Relaxed structures from a DFT study of the midpoint of the slip by 1/6[11-2] on (111) in a random fcc Cu0.917Au0.083 alloy

They can include metastable forms and reference structures, such as a clean host or a free molecule. Learned potentials proposed many of the starting structures, and made any amorphous part.

The alloy (Au6Cu66), relaxed in r2SCAN with the slip held at 50% of its length:
72
Lattice="7.7103 -4.4515 0 0 8.9031 0 -0.6425 0.371 12.6483" pbc="T T T"
Cu 4.475 -1.136 1.079
Cu 5.836 5.517 1.136
Cu 3.153 5.558 1.117
Cu 7.11 -1.161 1.211
Cu 0.655 1.097 1.221
Au 5.758 1.128 1.162
Cu 1.908 3.362 1.23
Cu 4.439 3.414 1.217
Cu 7.093 3.352 1.22
Cu 0.669 5.547 1.228
Cu 3.151 1.184 1.278
Cu 1.902 7.754 1.279
Au 4.461 6.274 3.213
Cu 7.133 -2.627 3.263
Cu 3.203 -0.33 3.286
Cu 5.811 -0.331 3.308
Cu 1.918 1.856 3.308
Cu 7.082 1.875 3.346
Cu 3.153 4.025 3.317
Cu 5.798 4.022 3.289
Cu 0.632 4.086 3.308
Cu 1.86 6.296 3.323
Cu 0.65 8.522 3.301
Cu 4.47 1.877 3.352
Cu 1.974 0.35 5.327
Cu 0.73 2.654 5.342
Cu 7.064 4.733 5.332
Cu 4.492 0.411 5.4
Cu 7.117 0.445 5.41
Cu 3.217 2.589 5.411
Cu 5.776 2.584 5.407
Cu 4.469 4.746 5.42
Cu 1.936 4.843 5.408
Cu 0.653 7.056 5.411
Cu 3.171 7.053 5.422
Au 5.84 -1.845 5.466
Au 0.682 1.093 7.423
Cu 4.481 -1.097 7.542
Cu 7.121 -0.994 7.532
Cu 3.281 1.114 7.484
Cu 5.788 1.121 7.487
Cu 4.487 3.317 7.496
Cu 7.037 3.277 7.488
Cu 1.974 3.401 7.496
Cu 5.711 5.482 7.521
Cu 0.665 5.593 7.502
Cu 3.213 5.565 7.495
Cu 1.96 7.734 7.491
Cu 3.212 -0.377 9.541
Cu 5.764 -0.308 9.574
Cu 7.069 1.83 9.583
Cu 2.004 1.924 9.592
Cu 4.501 1.868 9.566
Cu 5.751 4.032 9.583
Cu 0.683 4.141 9.611
Cu 3.229 4.101 9.592
Cu 1.925 6.297 9.589
Cu 4.434 6.307 9.585
Cu 0.615 8.43 9.592
Au 7.038 -2.572 9.669
Cu 4.53 0.363 11.574
Cu 5.811 2.616 11.606
Cu 3.22 6.983 11.635
Cu 5.719 -1.809 11.743
Au 1.917 0.369 11.721
Cu 7.067 0.374 11.699
Cu 3.256 2.643 11.7
Cu 1.936 4.801 11.682
Cu 4.487 4.816 11.675
Cu 0.63 6.979 11.715
Cu 0.63 2.672 11.778
Cu 6.986 4.806 11.765

The alloy (Au6Cu66), relaxed in r2SCAN with the slip held at 50% of its length:
72
Lattice="7.7103 -4.4515 0 0 8.9031 0 0 -0.7419 12.6478" pbc="T T T"
Cu 6.459 -3.705 1.031
Cu 3.792 5.185 1.008
Cu 5.093 -1.547 1.124
Cu 0.014 2.915 1.131
Cu 2.568 2.978 1.131
Cu 5.114 3.046 1.12
Cu 1.306 5.167 1.123
Cu 0.024 7.472 1.134
Cu 2.556 -1.529 1.166
Au 6.412 0.743 1.18
Cu 1.281 0.76 1.161
Cu 3.82 0.774 1.209
Cu 0.043 0.724 3.23
Au 5.102 5.152 3.181
Cu 3.842 -1.429 3.284
Cu 6.444 -1.396 3.262
Cu 2.549 0.729 3.296
Cu 3.806 2.878 3.29
Cu 6.436 2.883 3.281
Cu 1.282 2.984 3.269
Cu 2.522 5.203 3.266
Cu 1.29 7.413 3.277
Cu 5.097 0.741 3.396
Cu 0.046 5.213 3.375
Cu 2.617 -0.762 5.317
Cu 1.365 1.55 5.314
Cu 7.705 3.622 5.307
Au 6.478 -2.957 5.437
Cu 5.135 -0.71 5.41
Cu 3.85 1.475 5.413
Cu 6.42 1.469 5.414
Cu 5.11 3.629 5.403
Cu 2.581 3.736 5.369
Cu 0.049 3.779 5.402
Cu 1.311 5.947 5.397
Cu 3.818 5.94 5.402
Au 1.321 -0.014 7.396
Cu 5.13 -2.217 7.531
Cu 3.925 -0.002 7.482
Cu 6.43 0.006 7.49
Cu 5.129 2.199 7.491
Cu 7.684 2.165 7.473
Cu 0.043 2.345 7.514
Cu 2.611 2.295 7.47
Cu 6.351 4.365 7.504
Cu 1.309 4.484 7.482
Cu 3.855 4.451 7.474
Cu 2.613 6.626 7.476
Cu 3.869 -1.49 9.535
Au 7.678 -3.685 9.645
Cu 6.39 -1.422 9.581
Cu 5.143 0.748 9.581
Cu 7.705 0.721 9.573
Cu 2.648 0.818 9.559
Cu 6.395 2.905 9.576
Cu 1.325 3.032 9.577
Cu 3.873 2.989 9.569
Cu 2.572 5.19 9.572
Cu 5.072 5.196 9.576
Cu 1.265 7.317 9.556
Cu 5.159 -0.744 11.644
Cu 6.42 1.491 11.648
Cu 0.008 3.693 11.642
Cu 2.569 3.708 11.646
Cu 5.138 3.715 11.643
Cu 6.373 -2.935 11.722
Au 2.565 -0.738 11.673
Cu 3.888 1.544 11.686
Cu 1.296 1.558 11.735
Cu 7.658 3.652 11.707
Cu 1.257 5.867 11.68
Cu 3.857 5.897 11.65

The alloy (Au6Cu66), relaxed in r2SCAN with the slip held at 50% of its length:
72
Lattice="7.7103 -4.4515 0 0 8.9031 0 0.6425 0.371 12.6461" pbc="T T T"
Cu 5.087 -1.504 1.07
Cu 7.725 -1.518 1.104
Cu 1.267 0.748 1.133
Au 6.417 0.764 1.091
Cu 2.567 2.971 1.121
Cu 5.112 3.03 1.137
Cu 7.736 3.008 1.126
Cu 1.323 5.175 1.099
Cu 3.823 5.168 1.078
Cu 6.429 5.178 1.087
Cu 2.558 7.372 1.144
Cu 3.814 0.771 1.156
Cu 7.775 -2.99 3.134
Cu 3.834 -0.718 3.194
Cu 6.435 -0.694 3.195
Cu 2.554 1.477 3.189
Cu 3.785 3.647 3.241
Cu 1.262 3.716 3.182
Cu 6.468 3.672 3.244
Cu 2.499 5.912 3.216
Au 5.117 5.905 3.244
Cu 1.313 8.15 3.186
Cu 5.105 1.506 3.267
Cu 7.733 1.513 3.252
Cu 0.613 0.274 5.281
Cu 3.257 0.368 5.281
Cu 2.034 2.675 5.281
Au 7.109 -1.865 5.371
Cu 4.446 -1.825 5.444
Cu 5.785 0.401 5.373
Cu 4.514 2.59 5.395
Cu 7.053 2.565 5.39
Cu 0.709 4.884 5.363
Cu 3.235 4.858 5.382
Cu 1.93 7.06 5.358
Cu 5.755 4.73 5.464
Au 1.961 1.105 7.366
Cu 0.609 7.734 7.449
Cu 6.999 -3.406 7.498
Cu 3.236 -1.16 7.47
Cu 5.781 -1.108 7.508
Cu 4.57 1.102 7.454
Cu 7.077 1.111 7.459
Cu 5.777 3.306 7.496
Cu 0.684 3.448 7.476
Cu 3.263 3.406 7.458
Cu 1.947 5.598 7.463
Cu 4.494 5.569 7.497
Cu 1.895 -0.47 9.535
Cu 4.509 -0.386 9.511
Cu 7.039 -0.315 9.549
Cu 3.295 1.926 9.536
Cu 0.632 6.288 9.544
Cu 5.718 -2.593 9.58
Au 0.618 1.883 9.632
Cu 5.786 1.855 9.555
Cu 7.033 4.031 9.566
Cu 1.976 4.145 9.556
Cu 4.516 4.102 9.574
Cu 3.208 6.304 9.571
Au 3.199 0.368 11.643
Cu 5.798 0.36 11.593
Cu 7.06 2.621 11.607
Cu 0.662 4.804 11.601
Cu 4.495 -1.907 11.654
Cu 7.023 -1.834 11.72
Cu 1.95 2.674 11.717
Cu 4.534 2.653 11.671
Cu 3.224 4.825 11.656
Cu 5.776 4.831 11.663
Cu 8.288 4.781 11.714
Cu 1.89 6.985 11.659

The alloy (Au6Cu66), relaxed in r2SCAN with the slip held at 50% of its length:
72
Lattice="7.7103 -4.4515 0 0 8.9031 0 -0.6425 0.371 12.6447" pbc="T T T"
Cu 3.816 5.167 1.036
Cu 5.083 -1.489 1.05
Cu 1.262 0.753 1.138
Cu 3.811 0.775 1.142
Au 6.422 0.752 1.098
Cu 0.01 2.93 1.118
Cu 2.563 2.97 1.104
Cu 5.109 3.022 1.093
Cu 1.326 5.176 1.086
Cu 6.44 5.174 1.058
Cu 2.559 7.384 1.133
Cu 0.036 7.451 1.103
Cu 1.304 -0.75 3.179
Cu 3.822 -0.697 3.209
Cu 6.447 -0.699 3.249
Cu 0.051 1.467 3.17
Cu 2.569 1.478 3.184
Cu 5.107 1.498 3.243
Cu 3.807 3.645 3.195
Cu 6.44 3.645 3.171
Cu 1.283 3.722 3.175
Cu 2.506 5.93 3.193
Au 5.095 5.902 3.161
Cu 0.03 5.954 3.239
Cu 1.391 2.283 5.187
Cu 0.012 8.796 5.181
Cu 2.556 0.018 5.286
Cu 5.093 0.05 5.32
Cu 3.872 2.226 5.299
Cu 6.437 2.185 5.282
Cu 5.148 4.361 5.341
Cu 0.075 4.501 5.32
Cu 2.609 4.471 5.274
Cu 1.297 6.671 5.293
Cu 3.778 6.714 5.343
Au 6.461 -2.206 5.41
Au 0.711 1.077 7.346
Cu 3.314 1.085 7.432
Cu 5.786 1.139 7.45
Cu 7.02 3.301 7.413
Cu 1.949 3.402 7.419
Cu 2.01 7.72 7.426
Cu 4.536 -1.126 7.462
Cu 7.093 -0.965 7.534
Cu 4.46 3.316 7.467
Cu 5.674 5.49 7.527
Cu 0.649 5.617 7.463
Cu 3.198 5.552 7.456
Cu 3.228 -0.384 9.488
Cu 7.055 1.838 9.533
Cu 2.011 1.929 9.51
Cu 4.497 1.862 9.542
Cu 3.226 4.106 9.543
Cu 1.928 6.305 9.549
Cu 0.619 8.424 9.503
Au 7.05 -2.578 9.62
Cu 5.743 -0.311 9.55
Cu 5.747 4.021 9.552
Cu 0.694 4.147 9.558
Cu 4.428 6.317 9.563
Au 1.911 0.372 11.625
Cu 4.51 0.368 11.587
Cu 7.087 0.353 11.598
Cu 5.777 2.612 11.599
Cu 3.243 2.657 11.644
Cu 1.941 4.824 11.634
Cu 4.495 4.83 11.632
Cu 0.612 6.982 11.639
Cu 3.21 7.002 11.632
Cu 5.74 -1.831 11.705
Cu 0.657 2.672 11.712
Cu 7.007 4.771 11.694

The alloy (Au6Cu66), relaxed in r2SCAN with the slip held at 50% of its length:
72
Lattice="7.7103 -4.4515 0 0 8.9031 0 0 -0.7419 12.6554" pbc="T T T"
Cu 6.445 -3.731 1.035
Cu 5.082 -1.487 1.022
Cu 3.817 5.166 1.013
Cu 2.558 -1.526 1.114
Cu 1.264 0.75 1.123
Cu 3.809 0.779 1.121
Au 6.419 0.757 1.077
Cu 0.011 2.93 1.103
Cu 2.563 2.972 1.091
Cu 5.11 3.025 1.075
Cu 1.325 5.174 1.072
Cu 0.036 7.45 1.083
Au 5.102 -3.003 3.128
Cu 1.295 -0.752 3.165
Cu 3.834 -0.703 3.164
Cu 6.452 -0.702 3.217
Cu 0.06 1.461 3.155
Cu 2.564 1.485 3.17
Cu 5.102 1.502 3.229
Cu 3.8 3.648 3.184
Cu 6.441 3.647 3.161
Cu 1.279 3.722 3.17
Cu 2.506 5.929 3.18
Cu 0.025 5.958 3.224
Cu 7.702 -4.548 5.201
Cu 2.61 -0.016 5.196
Cu 1.376 2.297 5.205
Cu 3.814 -2.215 5.307
Cu 5.127 0.036 5.286
Cu 3.853 2.216 5.289
Cu 6.413 2.204 5.278
Cu 5.111 4.367 5.307
Cu 0.054 4.525 5.298
Cu 2.583 4.478 5.278
Cu 1.301 6.683 5.275
Au 6.494 -2.214 5.372
Au 1.318 0.752 7.278
Cu 7.687 2.895 7.342
Cu 6.356 -3.815 7.4
Cu 2.601 -1.53 7.356
Cu 5.132 -1.468 7.435
Cu 3.915 0.735 7.365
Cu 6.428 0.744 7.376
Cu 5.13 2.926 7.374
Cu 2.614 3.044 7.383
Cu 1.313 5.231 7.385
Cu 3.863 5.199 7.378
Cu 0.043 3.087 7.467
Cu 3.853 -1.493 9.49
Cu 7.703 0.717 9.509
Cu 2.643 0.814 9.531
Cu 5.138 0.75 9.517
Cu 6.396 2.914 9.507
Cu 3.874 2.994 9.535
Cu 2.573 5.186 9.526
Cu 5.077 5.207 9.544
Cu 1.265 7.321 9.471
Au 7.686 -3.699 9.626
Cu 6.395 -1.425 9.551
Cu 1.332 3.034 9.564
Au 2.546 -0.747 11.625
Cu 5.15 -0.74 11.575
Cu 3.888 1.544 11.638
Cu 6.42 1.502 11.574
Cu 0.018 3.695 11.597
Cu 2.586 3.711 11.627
Cu 5.143 3.717 11.615
Cu 1.254 5.867 11.624
Cu 3.854 5.887 11.617
Cu 6.381 -2.942 11.701
Cu 1.299 1.56 11.712
Cu 7.648 3.653 11.687

The alloy (Au6Cu66), relaxed in r2SCAN with the slip held at 50% of its length:
72
Lattice="7.7103 -4.4515 0 0 8.9031 0 0.6425 0.371 12.6517" pbc="T T T"
Cu 5.071 -1.477 1.015
Cu 2.553 2.96 1.038
Cu 3.807 5.166 0.982
Cu 6.436 5.172 1.037
Cu 7.735 -1.526 1.079
Cu 1.271 0.753 1.107
Cu 3.814 0.784 1.105
Au 6.43 0.757 1.072
Cu 5.107 3.024 1.053
Cu 7.747 2.996 1.103
Cu 1.329 5.168 1.067
Cu 2.559 7.386 1.104
Cu 7.77 -2.995 3.14
Cu 3.796 3.646 3.149
Cu 1.283 3.714 3.148
Au 5.089 5.899 3.11
Cu 3.835 -0.696 3.156
Cu 6.456 -0.708 3.199
Cu 2.566 1.487 3.15
Cu 5.11 1.502 3.214
Cu 7.738 1.507 3.226
Cu 6.437 3.647 3.158
Cu 2.501 5.935 3.169
Cu 1.299 8.157 3.162
Cu 2.61 -0.01 5.192
Cu 1.374 2.284 5.195
Cu 7.702 4.356 5.198
Cu 2.581 4.478 5.247
Au 6.486 -2.221 5.349
Cu 5.135 0.038 5.269
Cu 7.766 0.068 5.28
Cu 3.86 2.218 5.259
Cu 6.421 2.206 5.28
Cu 5.11 4.368 5.291
Cu 1.299 6.69 5.278
Cu 3.808 6.694 5.296
Au 1.309 0.723 7.289
Cu 3.925 0.741 7.336
Cu 2.618 3.036 7.325
Cu 5.131 -1.471 7.413
Cu 7.762 -1.368 7.415
Cu 6.436 0.743 7.366
Cu 5.131 2.938 7.359
Cu 7.686 2.907 7.37
Cu 6.353 5.106 7.4
Cu 1.311 5.229 7.361
Cu 3.85 5.198 7.351
Cu 2.598 7.374 7.364
Cu 3.863 -0.758 9.388
Cu 5.147 1.483 9.442
Cu 2.649 1.568 9.39
Cu 3.871 3.729 9.436
Cu 1.352 3.779 9.443
Cu 5.056 5.918 9.445
Cu 6.397 -0.697 9.474
Cu 7.704 1.466 9.453
Cu 6.373 3.645 9.455
Cu 2.565 5.948 9.466
Cu 1.279 8.091 9.521
Au 7.679 -2.948 9.569
Cu 4.495 -1.9 11.584
Au 3.203 0.37 11.59
Cu 5.814 0.394 11.57
Cu 1.891 2.632 11.602
Cu 7.076 2.623 11.568
Cu 4.533 2.657 11.595
Cu 0.663 4.802 11.572
Cu 3.206 4.804 11.584
Cu 5.78 4.836 11.592
Cu 7.029 -1.805 11.723
Cu 1.899 6.975 11.653
Cu 0.6 9.221 11.729

The alloy (Au6Cu66), relaxed in r2SCAN with the slip held at 50% of its length:
72
Lattice="7.7109 -4.4519 0 0 8.9037 0 -0.6426 0.371 12.65" pbc="T T T"
Cu 1.996 3.315 1.106
Cu 5.768 -3.326 1.208
Cu 4.481 -1.136 1.223
Cu 7.022 -1.148 1.178
Cu 1.945 -1.041 1.177
Cu 0.607 1.139 1.151
Cu 3.249 1.088 1.152
Cu 4.53 3.34 1.204
Au 0.659 5.577 1.173
Cu 3.282 5.566 1.175
Cu 5.721 1.066 1.311
Cu 7.062 3.45 1.323
Cu 3.27 4.127 3.231
Cu 4.502 -2.593 3.309
Cu 7.004 -2.621 3.3
Cu 3.251 -0.4 3.283
Cu 5.773 -0.402 3.309
Au 1.926 1.863 3.283
Cu 4.551 1.865 3.309
Cu 0.559 4.072 3.289
Cu 5.769 4.088 3.331
Cu 1.965 6.38 3.288
Cu 0.612 8.5 3.318
Cu 7.046 1.862 3.36
Cu 4.531 0.349 5.334
Cu 5.783 -1.863 5.403
Cu 3.247 -1.81 5.404
Cu 1.862 0.288 5.364
Cu 7.013 0.353 5.402
Cu 0.581 2.549 5.449
Cu 3.294 2.62 5.367
Cu 5.79 2.6 5.411
Au 1.925 4.828 5.389
Cu 4.552 4.849 5.397
Cu 7.042 4.811 5.406
Cu 0.586 7.069 5.413
Au 3.147 1.064 7.414
Cu 5.779 -3.328 7.496
Cu 4.527 -1.163 7.497
Cu 7.059 -1.122 7.504
Cu 0.548 1.093 7.504
Cu 5.831 1.09 7.457
Cu 7.048 3.336 7.502
Cu 1.889 3.354 7.55
Cu 4.514 3.408 7.464
Cu 0.608 5.56 7.533
Cu 3.241 5.584 7.535
Cu 1.872 7.71 7.496
Cu 4.507 -2.599 9.598
Cu 7.061 -2.588 9.591
Cu 3.188 -0.455 9.623
Cu 0.645 -0.364 9.574
Cu 5.805 -0.428 9.589
Au 4.494 1.85 9.615
Cu 1.846 1.865 9.618
Cu 7.14 1.853 9.57
Cu 0.644 4.079 9.586
Cu 3.191 4.133 9.597
Cu 5.814 4.159 9.577
Cu 1.944 6.294 9.576
Cu 7.095 0.289 11.618
Cu 0.763 7.088 11.607
Cu 3.249 -1.855 11.693
Cu 5.799 -1.889 11.688
Cu -0.577 0.416 11.686
Cu 1.959 0.384 11.669
Cu 0.636 2.594 11.668
Cu 3.124 2.656 11.733
Cu 1.929 4.852 11.662
Cu 4.464 4.879 11.697
Cu 4.506 0.299 11.77
Au 5.832 2.637 11.816

The alloy (Au6Cu66), relaxed in r2SCAN with the slip held at 50% of its length:
72
Lattice="7.7109 -4.4519 0 0 8.9037 0 0 -0.742 12.6508" pbc="T T T"
Cu 3.911 0.744 1.046
Cu 1.268 0.775 1.02
Cu 6.411 -3.698 1.097
Cu 7.682 -1.55 1.087
Cu 5.14 -1.515 1.116
Cu 2.608 -1.407 1.125
Cu 2.591 2.925 1.119
Cu 3.896 5.196 1.146
Cu 6.392 0.662 1.199
Cu 5.129 2.996 1.193
Au 1.276 5.214 1.157
Cu 0.021 7.549 1.218
Cu 7.659 -3.736 3.242
Cu 6.425 -1.488 3.247
Au 2.559 0.743 3.231
Cu 1.221 3.016 3.233
Cu 3.897 -1.535 3.272
Cu 5.172 0.748 3.284
Cu 3.891 3.035 3.258
Cu 6.417 2.958 3.317
Cu 5.165 5.2 3.282
Cu 2.613 5.252 3.338
Cu 1.256 7.353 3.31
Cu 7.664 0.743 3.381
Cu 2.511 -0.823 5.337
Cu 5.181 -0.765 5.307
Cu 3.924 1.499 5.343
Cu 6.436 -2.969 5.364
Cu 7.657 -0.765 5.381
Cu 1.228 1.434 5.411
Cu 6.42 1.492 5.404
Au 2.559 3.707 5.41
Cu 5.194 3.743 5.383
Cu 7.686 3.704 5.379
Cu 1.224 5.957 5.421
Cu 3.898 5.977 5.404
Au 3.792 -0.055 7.392
Cu 6.477 -0.023 7.434
Cu 5.146 2.301 7.443
Cu 5.179 -2.275 7.478
Cu 7.709 -2.235 7.476
Cu 1.193 -0.024 7.48
Cu 2.527 2.231 7.549
Cu 7.685 2.226 7.49
Cu 1.248 4.448 7.536
Cu 3.882 4.475 7.538
Cu 6.422 4.468 7.472
Cu 2.514 6.597 7.491
Cu 7.707 -3.694 9.562
Cu 3.829 -1.574 9.607
Cu 6.457 -1.537 9.563
Cu 2.491 0.745 9.606
Au 5.143 0.741 9.582
Cu 1.282 2.967 9.585
Cu 3.83 3.017 9.591
Cu 6.453 3.05 9.551
Cu 0.076 5.192 9.564
Cu 2.578 5.181 9.589
Cu 5.147 5.194 9.587
Cu 1.285 7.422 9.567
Cu 0.044 -0.666 11.643
Cu 0.011 3.646 11.635
Cu 1.383 5.989 11.645
Cu 6.429 -2.986 11.656
Cu 5.147 -0.829 11.704
Cu 2.596 -0.728 11.654
Cu 1.289 1.503 11.653
Cu 3.802 1.518 11.712
Cu 2.588 3.709 11.653
Cu 5.119 3.756 11.68
Cu 3.87 5.922 11.693
Au 6.499 1.516 11.787

The alloy (Au6Cu66), relaxed in r2SCAN with the slip held at 50% of its length:
72
Lattice="7.7109 -4.4519 0 0 8.9037 0 0.6426 0.371 12.6518" pbc="T T T"
Cu 5.146 -1.503 1.11
Cu 7.689 -1.547 1.12
Cu 2.612 -1.41 1.099
Cu 1.277 0.749 1.068
Cu 3.884 0.741 1.061
Cu 2.587 2.964 1.051
Cu 5.124 2.999 1.14
Au 1.275 5.205 1.108
Cu 3.907 5.226 1.072
Cu 6.422 5.189 1.111
Cu 6.384 0.675 1.163
Cu 7.729 3.055 1.211
Cu 3.889 3.763 3.1
Cu 7.635 -3.01 3.217
Cu 3.913 -0.761 3.193
Cu 6.426 -0.784 3.201
Au 2.569 1.505 3.222
Cu 5.197 1.478 3.157
Cu 6.401 3.7 3.241
Cu 5.14 5.938 3.198
Cu 2.597 6.02 3.175
Cu 1.257 8.136 3.241
Cu 7.684 1.484 3.292
Cu 1.231 3.723 3.296
Cu 4.545 2.596 5.242
Cu 5.819 0.365 5.274
Au 3.222 4.823 5.347
Cu 4.552 -1.808 5.366
Cu 7.091 -1.843 5.367
Cu 3.126 0.253 5.356
Cu 0.613 0.36 5.388
Cu 7.061 2.613 5.383
Cu 0.592 4.81 5.415
Cu 5.854 4.873 5.359
Cu 1.852 7.044 5.379
Cu 1.88 2.555 5.483
Au 4.432 1.079 7.356
Cu 7.116 1.089 7.43
Cu 5.786 3.413 7.405
Cu 7.063 -3.323 7.467
Cu 3.16 -1.199 7.466
Cu 5.812 -1.155 7.461
Cu 1.832 1.08 7.501
Cu 0.632 3.327 7.501
Cu 3.178 3.359 7.528
Cu 1.904 5.552 7.509
Cu 4.526 5.588 7.504
Cu 0.623 7.777 7.472
Cu 7.102 4.16 9.531
Cu 0.724 6.293 9.543
Cu 5.79 -2.592 9.568
Cu 1.927 -0.373 9.56
Cu 4.464 -0.448 9.58
Cu 7.088 -0.427 9.565
Cu 0.635 1.867 9.579
Cu 3.132 1.863 9.595
Au 5.783 1.856 9.556
Cu 1.926 4.075 9.573
Cu 4.482 4.134 9.559
Cu 3.227 6.295 9.559
Cu 0.645 4.744 11.62
Cu 3.237 4.824 11.609
Cu 2.031 7.102 11.618
Cu 4.517 -1.855 11.658
Cu 7.068 -1.873 11.671
Cu 5.774 0.294 11.695
Cu 0.692 0.443 11.66
Cu 3.23 0.392 11.65
Cu 1.925 2.607 11.662
Cu 4.448 2.625 11.686
Cu 5.773 4.871 11.65
Au 7.15 2.627 11.753

The alloy (Au6Cu66), relaxed in r2SCAN with the slip held at 50% of its length:
72
Lattice="7.7109 -4.4519 0 0 8.9037 0 -0.6426 0.371 12.6445" pbc="T T T"
Cu 1.269 0.747 1.046
Cu 3.889 0.734 1.05
Cu 2.593 2.97 1.042
Cu 5.15 -1.505 1.101
Cu 2.615 -1.418 1.086
Cu -0.029 2.913 1.104
Au 1.285 5.217 1.092
Cu 3.91 5.219 1.088
Cu 6.423 5.192 1.1
Cu 6.379 0.679 1.157
Cu 5.118 2.992 1.152
Cu 0.011 7.506 1.166
Cu 5.154 -2.962 3.194
Cu 3.908 -0.778 3.171
Cu 6.413 -0.763 3.213
Cu -0.063 1.463 3.209
Au 2.563 1.495 3.184
Cu 5.199 1.474 3.186
Cu 1.196 3.712 3.229
Cu 6.423 3.713 3.207
Cu 3.899 3.773 3.154
Cu -0.032 5.943 3.242
Cu 2.607 6.003 3.21
Cu 1.249 8.121 3.182
Cu 2.534 -0.132 5.202
Cu 3.984 2.25 5.22
Cu 3.897 -2.208 5.311
Cu 6.417 -2.219 5.306
Cu 5.117 -0.012 5.279
Cu 6.437 2.243 5.286
Au 2.563 4.447 5.344
Cu -0.1 4.466 5.321
Cu 5.221 4.476 5.272
Cu 1.218 6.695 5.288
Cu -0.003 8.9 5.3
Cu 1.213 2.189 5.376
Au 3.133 1.079 7.31
Cu 5.868 1.067 7.381
Cu 7.052 3.324 7.437
Cu 4.506 3.409 7.388
Cu 0.655 5.547 7.449
Cu 5.762 5.576 7.448
Cu 1.868 7.725 7.441
Cu 4.536 -1.154 7.463
Cu 7.069 -1.134 7.46
Cu 0.523 1.093 7.488
Cu 3.233 5.607 7.538
Cu 1.86 3.352 7.561
Cu 5.812 -0.425 9.545
Au 4.499 1.844 9.514
Cu 7.15 1.843 9.502
Cu 5.817 4.158 9.508
Cu 1.935 6.301 9.547
Cu 0.639 8.534 9.536
Cu 4.509 -2.59 9.571
Cu 7.058 -2.579 9.56
Cu 3.177 -0.449 9.561
Cu 1.848 1.855 9.587
Cu 0.636 4.084 9.563
Cu 3.201 4.128 9.559
Cu 7.116 -4.009 11.632
Cu 3.231 -1.858 11.649
Cu 7.073 0.301 11.603
Cu 1.946 0.387 11.633
Cu 0.642 2.611 11.646
Cu 1.958 4.826 11.597
Cu 4.49 4.871 11.647
Cu 0.739 7.104 11.591
Cu 5.788 -1.87 11.655
Cu 4.49 0.292 11.673
Cu 3.167 2.619 11.669
Au 5.849 2.624 11.723

The alloy (Au6Cu66), relaxed in r2SCAN with the slip held at 50% of its length:
72
Lattice="7.7109 -4.4519 0 0 8.9037 0 0 -0.742 12.6554" pbc="T T T"
Cu 1.275 0.748 1.023
Cu 3.891 0.737 1.028
Cu 2.593 2.973 1.019
Cu 6.422 -3.716 1.087
Cu 5.147 -1.512 1.082
Cu 7.682 -1.544 1.074
Cu 2.614 -1.413 1.059
Cu 6.378 0.677 1.147
Cu 5.12 2.993 1.139
Au 1.279 5.221 1.058
Cu 3.908 5.217 1.066
Cu 0.014 7.509 1.168
Cu 3.904 3.769 3.132
Cu 5.151 -2.964 3.183
Cu 7.65 -2.996 3.185
Cu 1.249 -0.776 3.183
Cu 3.901 -0.772 3.153
Cu 6.418 -0.774 3.178
Au 2.57 1.49 3.164
Cu 5.198 1.484 3.177
Cu 7.68 1.492 3.234
Cu 1.2 3.704 3.179
Cu 6.416 3.714 3.208
Cu 2.602 6.014 3.17
Cu 2.499 -0.091 5.231
Cu 5.173 -0.026 5.205
Cu 3.942 2.261 5.234
Cu 7.684 -4.463 5.29
Cu 3.893 -2.184 5.277
Cu 6.429 -2.237 5.29
Cu 7.654 -0.022 5.277
Cu 1.228 2.176 5.338
Cu 6.427 2.232 5.286
Au 2.567 4.463 5.275
Cu 5.199 4.479 5.29
Cu 1.223 6.699 5.286
Au 3.778 0.721 7.265
Cu 6.471 0.736 7.31
Cu 6.424 -3.712 7.404
Cu 2.528 -1.574 7.365
Cu 5.163 -1.538 7.375
Cu 7.699 -1.492 7.393
Cu 1.196 0.711 7.395
Cu 2.529 3.002 7.438
Cu 5.156 3.018 7.376
Cu 7.694 2.957 7.377
Cu 1.249 5.195 7.405
Cu 3.887 5.206 7.43
Cu 3.82 -1.567 9.525
Cu 6.446 -1.566 9.538
Au 5.148 0.706 9.543
Cu 1.28 2.967 9.538
Cu 3.852 3.033 9.538
Cu 6.453 3.056 9.516
Cu 0.066 5.184 9.509
Cu 2.571 5.189 9.513
Cu 1.285 7.442 9.512
Cu 0 0.756 9.553
Cu 2.5 0.762 9.569
Cu 5.147 5.194 9.552
Cu 6.427 -2.993 11.647
Cu 0.051 -0.671 11.628
Cu 2.595 -0.718 11.612
Cu 1.286 1.498 11.631
Cu 0 3.633 11.586
Cu 2.594 3.717 11.575
Cu 5.129 3.756 11.641
Cu 3.87 5.931 11.63
Cu 1.384 6 11.57
Cu 5.133 -0.831 11.678
Cu 3.809 1.516 11.662
Au 6.5 1.512 11.734
